Relaxed crystal structures

NbVN2 (P63/mmc), relaxed in r2SCAN:
{"group": "P6_3/mmc", "cell": {"a": 2.969, "c": 10.397}, "sites": [["V", "2a", 0, 0, 0], ["Nb", "2d", "1/3", "2/3", 0.75], ["N", "4f", "1/3", "2/3", 0.1192]]}

Nb3V2N6 (P63/mcm), relaxed in r2SCAN:
{"group": "P6_3/mcm", "cell": {"a": 5.127, "c": 9.936}, "sites": [["V", "4d", "1/3", "2/3", 0], ["Nb", "6g", 0.322, 0, 0.25], ["N", "12k", 0.6533, 0, 0.117]]}

Nb4VN6 (P6322), relaxed in r2SCAN:
{"group": "P6_322", "cell": {"a": 5.174, "c": 10.237}, "sites": [["V", "2d", "1/3", "2/3", 0.75], ["Nb", "2c", "1/3", "2/3", 0.25], ["Nb", "6g", 0.3227, 0, 0], ["N", "12i", 0.6532, 0.9967, 0.8708]]}

CrNb2N3 (P-62m), relaxed in r2SCAN:
{"group": "P-62m", "cell": {"a": 5.111, "c": 5.769}, "sites": [["Cr", "2e", 0, 0, 0.2212], ["Nb", "2c", "1/3", "2/3", 0], ["Nb", "2d", "1/3", "2/3", 0.5], ["N", "6i", 0.3724, 0, 0.2485]]}

Nb3VN4 (P63/mmc), relaxed in r2SCAN:
{"group": "P6_3/mmc", "cell": {"a": 2.961, "c": 21.897}, "sites": [["V", "2a", 0, 0, 0], ["Nb", "4f", "1/3", "2/3", 0.6187], ["Nb", "2d", "1/3", "2/3", 0.75], ["N", "4f", "1/3", "2/3", 0.0569], ["N", "4f", "1/3", "2/3", 0.1848]]}

Nb5V2N8 (Cmcm), relaxed in r2SCAN:
{"group": "Cmcm", "cell": {"a": 5.939, "b": 10.383, "c": 10.247}, "sites": [["V", "8d", 0.25, 0.25, 0], ["Nb", "4a", 0, 0, 0], ["Nb", "4c", 0, 0.8335, 0.25], ["Nb", "4c", 0, 0.3374, 0.25], ["Nb", "8g", 0.2574, 0.0836, 0.25], ["N", "8f", 0, 0.1689, 0.1179], ["N", "8f", 0, 0.6729, 0.12], ["N", "16h", 0.253, 0.4151, 0.1206]]}

Nb8V3N12 (P-31m), relaxed in r2SCAN:
{"group": "P-31m", "cell": {"a": 5.174, "c": 10.399}, "sites": [["V", "1a", 0, 0, 0], ["V", "2c", "1/3", "2/3", 0], ["Nb", "2d", "1/3", "2/3", 0.5], ["Nb", "6k", 0.3286, 0, 0.2508], ["N", "6k", 0.6641, 0, 0.1194], ["N", "6k", 0.6628, 0, 0.3779]]}

Nb3VN4 (P63/mmc), relaxed in r2SCAN:
{"group": "P6_3/mmc", "cell": {"a": 2.941, "c": 22.371}, "sites": [["V", "2a", 0, 0, 0], ["Nb", "4e", 0, 0, 0.121], ["Nb", "2b", 0, 0, 0.25], ["N", "4f", "1/3", "2/3", 0.0587], ["N", "4f", "1/3", "2/3", 0.1858]]}

Nb4VN5 (P63/mmc), relaxed in r2SCAN:
{"group": "P6_3/mmc", "cell": {"a": 2.944, "c": 28.127}, "sites": [["V", "2a", 0, 0, 0], ["Nb", "4e", 0, 0, 0.0962], ["Nb", "4e", 0, 0, 0.1988], ["N", "4f", "1/3", "2/3", 0.0467], ["N", "4f", "1/3", "2/3", 0.1478], ["N", "2c", "1/3", "2/3", 0.25]]}
